Relaxed structures from a DFT study of the Σ17 (223) twin boundary in B20 CoSi

They can include metastable forms and reference structures, such as a clean host or a free molecule. Learned potentials proposed many of the starting structures, and made any amorphous part.

The cleaved cell (94 Co and 94 Si atoms, net moment 12.3 μB), relaxed in r2SCAN with forces of up to 0.26 eV/Å left:
188
Lattice="6.1976 0 0 -3.0988 12.7767 0 0 0 38.6696" pbc="T T F"
Co 0.196 4.545 6.512
Si 1.182 10.521 6.698
Si 4.903 2.893 6.897
Co 3.726 7.273 6.873
Si 2.113 5.604 7.185
Co -0.484 8.842 7.23
Si -0.338 6.551 7.432
Co 3.326 9.87 7.446
Co 1.671 8.081 7.542
Si 1.203 2.936 7.627
Co 4.229 4.893 7.866
Co 0.541 12.575 7.934
Si -0.998 10.945 8.056
Co 5.753 1.328 8.316
Si 2.706 11.83 8.317
Co 3.318 2.371 8.447
Si 1.688 0.675 8.686
Si 4.117 8.332 8.815
Co 1.089 10.128 8.978
Co 0.468 5.05 9.061
Co 2.646 6.523 9.283
Si 5.18 3.337 9.398
Si 2.666 4.281 9.524
Co 0.217 7.645 9.506
Si 4.208 0.81 9.887
Si -1.425 5.931 9.904
Co 1.121 2.624 9.979
Co 3.516 10.361 9.997
Co -0.457 11.79 10.272
Si 2.082 8.568 10.399
Co 0.277 0.171 10.538
Si -0.47 9.551 10.63
Si 1.125 6.071 10.955
Co 4.207 7.872 11.031
Si 1.682 11.216 10.976
Co 3.532 2.796 11.089
Co -0.442 4.263 11.42
Si 2.099 1.044 11.52
Co 3.329 5.401 11.626
Si -0.435 2.017 11.733
Si -1.988 11.342 11.957
Co 4.215 0.364 12.11
Si 1.695 3.685 12.082
Co 0.442 8.022 12.13
Co 2.659 9.557 12.43
Si -1.024 6.304 12.593
Co 0.204 10.679 12.671
Si 2.651 7.288 12.77
Si 4.206 3.815 13.084
Si -1.413 8.948 13.09
Co 0.466 0.525 13.234
Co 1.101 5.606 13.181
Co 2.669 2.05 13.546
Si 2.087 11.578 13.628
Co 0.21 3.146 13.774
Si -0.439 12.568 13.845
Si 1.105 9.082 14.058
Si 4.799 1.438 14.214
Co -1.986 10.895 14.197
Co 3.551 5.763 14.282
Co -0.45 7.3 14.581
Si 2.085 4.041 14.741
Co 3.292 8.401 14.776
Si -0.449 5.032 14.945
Si 1.119 1.576 15.222
Si 1.669 6.666 15.209
Co 0.468 11.041 15.318
Co 4.222 3.368 15.355
Si -1.016 9.309 15.706
Co 2.675 12.59 15.666
Co 3.313 0.904 15.9
Si 2.668 10.326 15.9
Si 4.211 6.786 16.275
Co 1.127 8.635 16.276
Si -1.396 11.952 16.299
Co 0.471 3.538 16.448
Co 2.663 5.036 16.753
Si 5.19 1.84 16.929
Co 0.168 6.176 16.965
Si 2.701 2.789 17.132
Co 3.58 8.8 17.316
Si 1.109 12.084 17.259
Co 1.131 1.113 17.492
Si 4.8 4.518 17.542
Si 2.163 7.036 17.721
Co -0.452 10.2 17.728
Co 3.375 11.367 18.02
Si -0.78 7.804 18.324
Si 1.69 9.641 18.289
Si 1.133 4.581 18.408
Co 3.6 1.248 18.579
Co -0.417 2.764 19.038
Si -0.97 12.206 18.967
Si 5.755 0.476 19.164
Co 3.418 3.906 19.287
Co 1.178 11.547 19.421
Co -0.684 5.594 19.46
Co 2.775 8.049 19.529
Si -1.834 9.759 19.511
Si 1.78 2.308 19.57
Si 0.988 6.948 20.182
Si 3.412 6.019 20.296
Co 1.204 4.477 20.622
Co -1.134 7.859 20.674
Si 1.926 9.768 20.673
Si 4.162 2.133 20.839
Co -2.721 11.634 20.787
Co 2.697 0.355 20.859
Co -0.314 10.408 21.251
Si 0.501 1.058 21.389
Si -1.054 4.456 21.413
Si 1.363 12.07 21.724
Co 2.108 2.622 21.819
Co 2.637 7.724 21.921
Co 0.435 6.273 22.213
Si -2.099 9.467 22.212
Co 2.918 5.142 22.36
Si 0.396 8.532 22.389
Co -0.492 2.539 22.714
Si -1.145 11.999 22.678
Si 4.501 6.84 22.775
Co 2.005 10.172 22.879
Co 3.595 0.993 23.16
Si 1.024 4.217 23.175
Co 2.896 12.653 23.346
Si 3.576 3.25 23.473
Si 1.422 1.613 23.795
Co -1.107 4.913 23.829
Si 1.987 6.696 23.821
Co -0.468 10.026 23.923
Co 3.529 8.498 24.265
Si 1.021 11.753 24.361
Co -0.224 7.381 24.476
Si 3.546 10.767 24.566
Si 5.12 1.468 24.782
Si 1.396 9.113 24.913
Co -1.113 12.442 24.925
Co 2.664 4.759 24.981
Co 0.447 3.232 25.222
Si 4.118 6.485 25.435
Co 2.908 2.125 25.493
Si 0.445 5.493 25.604
Si 4.524 3.854 25.931
Si -1.107 8.981 25.891
Co 1.985 7.185 26.038
Co 2.649 12.276 26.055
Si 1.025 1.225 26.447
Co 0.439 10.754 26.368
Co 2.89 9.65 26.606
Si 3.554 0.238 26.657
Si 1.99 3.711 26.898
Co 5.104 1.914 27.046
Si -1.692 11.359 27.035
Co -0.449 7.018 27.126
Co 3.557 5.494 27.431
Co -0.2 4.393 27.613
Si 1.023 8.757 27.586
Si 3.543 7.762 27.753
Si 1.993 11.208 28.034
Co 2.64 1.754 28.135
Si 1.419 6.103 28.064
Co -1.095 9.421 28.118
Co 0.446 0.244 28.493
Si 4.14 3.475 28.582
Co -0.202 11.885 28.698
Si 0.446 2.513 28.777
Si 4.505 0.855 29.114
Co 2.004 4.148 29.108
Si -1.088 5.986 29.141
Co 2.639 9.247 29.323
Co 0.427 7.749 29.594
Co 2.908 6.601 29.799
Si -2.058 10.9 29.829
Si 0.466 9.997 30.045
Si 2.015 0.721 30.054
Si -1.688 8.239 30.132
Co 2.018 11.732 30.233
Co -0.418 4.05 30.267
Co 3.582 2.51 30.631
Si 0.957 5.757 30.636
Co -0.226 1.434 30.795
Si 3.66 4.764 30.793
Si 1.396 3.122 31.295
Co -0.449 11.623 31.257
Si 2.01 8.178 31.357
Si 4.102 0.482 31.742
Si -2.559 12.256 31.85
Co 1.991 1.182 32.157

The cleaved cell (94 Co and 94 Si atoms, net moment 9.8 μB), relaxed in r2SCAN:
188
Lattice="6.1976 0 0 -3.0988 12.7767 0 0 0 38.6696" pbc="T T F"
Si -1.982 9.127 6.357
Co -1.028 11.138 6.899
Si 3.04 12.211 7.202
Co 0.217 4.581 7.307
Co 1.779 0.827 7.428
Si 1.119 10.518 7.512
Co 3.771 7.316 7.636
Si 4.923 2.934 7.679
Si 2.147 5.665 7.99
Co -0.489 8.889 8.091
Si -0.329 6.593 8.227
Co 3.269 9.998 8.281
Si 1.229 2.934 8.408
Co 1.708 8.082 8.365
Co 4.246 4.915 8.677
Co 0.482 12.525 8.703
Co 5.788 1.226 9.01
Co 3.347 2.375 9.177
Si -1.003 10.824 9.18
Si 2.577 11.794 9.515
Si 4.082 8.32 9.609
Si 1.733 0.731 9.719
Co 0.485 5.062 9.829
Co 1.085 10.128 9.825
Co 2.644 6.506 10.126
Si 5.2 3.314 10.191
Si 2.675 4.253 10.317
Co 0.225 7.649 10.322
Si 4.225 0.85 10.687
Si -1.408 5.909 10.721
Co 1.105 2.632 10.798
Co 3.551 10.286 10.891
Si 2.075 8.548 11.247
Co -0.435 11.833 11.156
Co 0.231 0.16 11.415
Si -0.456 9.544 11.488
Si 1.112 6.054 11.769
Co 4.209 7.843 11.836
Co 3.566 2.793 11.901
Si 1.686 11.199 11.863
Co -0.439 4.288 12.235
Si 2.088 1.079 12.363
Co 3.322 5.405 12.435
Si -0.439 2.04 12.555
Si -1.988 11.345 12.824
Co 4.209 0.374 12.942
Si 1.694 3.675 12.877
Co 0.427 8.01 12.961
Co 2.659 9.548 13.277
Si -1.022 6.281 13.416
Co 0.193 10.677 13.516
Si 2.646 7.28 13.598
Si 4.207 3.812 13.894
Si -1.418 8.939 13.936
Co 1.105 5.601 14.003
Co 0.459 0.53 14.065
Co 2.663 2.056 14.376
Si 2.079 11.583 14.475
Co 0.21 3.147 14.593
Si -0.443 12.574 14.681
Si 1.1 9.074 14.902
Si 4.793 1.441 15.04
Co -1.992 10.892 15.047
Co 3.549 5.759 15.103
Co -0.454 7.292 15.404
Si 2.083 4.041 15.559
Co 3.287 8.396 15.604
Si -0.449 5.029 15.768
Si 1.666 6.668 16.034
Si 1.115 1.58 16.052
Co 0.462 11.042 16.147
Co 4.219 3.369 16.175
Si -1.022 9.304 16.549
Co 2.672 12.588 16.5
Co 3.312 0.906 16.731
Si 2.658 10.315 16.741
Si 4.209 6.787 17.104
Co 1.105 8.627 17.118
Si -1.399 11.954 17.137
Co 0.468 3.539 17.272
Co 2.661 5.037 17.575
Si 5.187 1.843 17.755
Co 0.168 6.174 17.79
Si 2.698 2.791 17.956
Si 1.102 12.081 18.092
Co 3.584 8.784 18.156
Co 1.129 1.116 18.322
Si 4.796 4.521 18.362
Si 2.163 7.038 18.547
Co -0.441 10.221 18.563
Co 3.358 11.372 18.848
Si -0.757 7.821 19.132
Si 1.692 9.643 19.117
Si 1.132 4.581 19.232
Co 3.595 1.25 19.406
Si -0.974 12.203 19.792
Co -0.421 2.771 19.862
Si 5.751 0.479 19.99
Co 3.409 3.907 20.105
Co -0.69 5.585 20.288
Si -1.84 9.758 20.329
Co 1.176 11.55 20.259
Si 1.774 2.31 20.397
Co 2.767 8.047 20.361
Si 0.981 6.945 21.005
Si 3.405 6.017 21.121
Co 1.2 4.481 21.447
Co -1.138 7.857 21.489
Si 1.923 9.77 21.499
Co -2.722 11.636 21.612
Co 2.69 0.359 21.686
Si 4.158 2.136 21.661
Co -0.32 10.408 22.074
Si 0.497 1.061 22.214
Si -1.062 4.461 22.246
Co 2.105 2.623 22.647
Si 1.358 12.071 22.55
Co 2.636 7.726 22.747
Co 0.424 6.277 23.038
Si -2.104 9.466 23.032
Co 2.921 5.137 23.181
Si 0.394 8.532 23.208
Co -0.495 2.539 23.546
Si -1.149 11.998 23.502
Si 4.497 6.838 23.601
Co 2.002 10.175 23.705
Co 3.59 0.994 23.989
Si 1.021 4.221 23.999
Co 2.893 12.655 24.17
Si 3.574 3.252 24.299
Si 1.418 1.614 24.622
Si 1.983 6.693 24.64
Co -1.107 4.91 24.665
Co -0.47 10.027 24.744
Co 3.526 8.494 25.087
Si 1.017 11.753 25.185
Co -0.227 7.379 25.312
Si 3.546 10.767 25.384
Si 5.115 1.467 25.608
Si 1.394 9.113 25.732
Co 2.656 4.759 25.805
Co -1.114 12.444 25.757
Co 0.44 3.229 26.053
Co 2.899 2.122 26.326
Si 4.111 6.483 26.258
Si 0.446 5.492 26.43
Si -1.11 8.987 26.706
Si 4.521 3.857 26.757
Co 1.98 7.184 26.863
Co 2.64 12.277 26.865
Co 0.439 10.766 27.206
Si 1.018 1.221 27.277
Co 2.894 9.647 27.418
Si 3.539 0.241 27.495
Si 1.99 3.709 27.708
Co 5.088 1.91 27.872
Si -1.687 11.378 27.869
Co -0.453 7.023 27.956
Co 3.56 5.492 28.26
Si 1.032 8.753 28.403
Co -0.198 4.402 28.463
Si 3.538 7.757 28.592
Si 1.992 11.226 28.818
Si 1.42 6.131 28.91
Co -1.093 9.42 28.919
Co 2.627 1.735 29.002
Co 0.459 0.247 29.306
Si 4.136 3.479 29.402
Si 0.433 2.5 29.601
Co -0.276 11.901 29.672
Si 4.501 0.835 29.919
Co 1.985 4.138 29.898
Si -1.113 5.989 30.016
Co 2.646 9.268 30.103
Co 0.385 7.742 30.368
Co 2.916 6.598 30.612
Si -2.107 10.948 30.561
Si 0.531 9.983 30.749
Si -1.696 8.247 30.994
Co 2.026 11.675 30.971
Si 1.904 0.757 31.104
Co -0.429 4.031 31.1
Co 3.536 2.509 31.355
Si 0.965 5.777 31.462
Co -0.243 1.445 31.568
Si 3.607 4.755 31.677
Si 1.423 3.069 32.014
Si 4.001 0.345 32.313
